Relaxed surfaces of RuO2 (P42/mnm)

Miller indices refer to the conventional cell with roughly a = 4.5 Å, c = 3.1 Å. A slab's termination, or an adsorbate's site, needn't be the most stable one. Unless it was free, the lattice is the bulk crystal's, which may come from another functional.

A (110) slab with OH added as an adsorbate (HO25Ru12), relaxed in RPBE with the first 22 atoms held:
38
Lattice="6.2614 0 0 0 6.4536 0 0 0 23.3842" pbc="T T F"
O 0 0 6.03
O 3.131 0 6.03
Ru 1.565 0 7.127
Ru 4.696 0 7.127
O 1.565 2.002 7.156
O 4.696 2.002 7.156
O 1.565 4.452 7.156
O 4.696 4.452 7.156
Ru 0 3.227 7.312
Ru 3.131 3.227 7.312
O 0 0 8.476
O 3.131 0 8.476
O 0 3.227 9.201
O 3.131 3.227 9.201
Ru 0 0 10.442
Ru 3.131 0 10.442
O 1.565 1.25 10.442
O 4.696 1.25 10.442
Ru 1.565 3.227 10.442
Ru 4.696 3.227 10.442
O 1.565 5.204 10.442
O 4.696 5.204 10.442
O 0.003 3.226 11.73
O 3.128 3.226 11.653
O 0.006 0.001 12.399
O 3.13 0.001 12.408
Ru 3.139 3.228 13.529
Ru 4.667 0.001 13.746
O 1.592 2.003 13.715
O 4.673 1.995 13.688
Ru 0.001 3.228 13.718
O 1.593 4.453 13.712
O 4.673 4.461 13.684
Ru 1.602 0.001 13.755
O 0.002 6.453 14.755
O 3.132 6.453 14.941
O 6.157 3.234 15.643
H 0.769 3.242 16.075
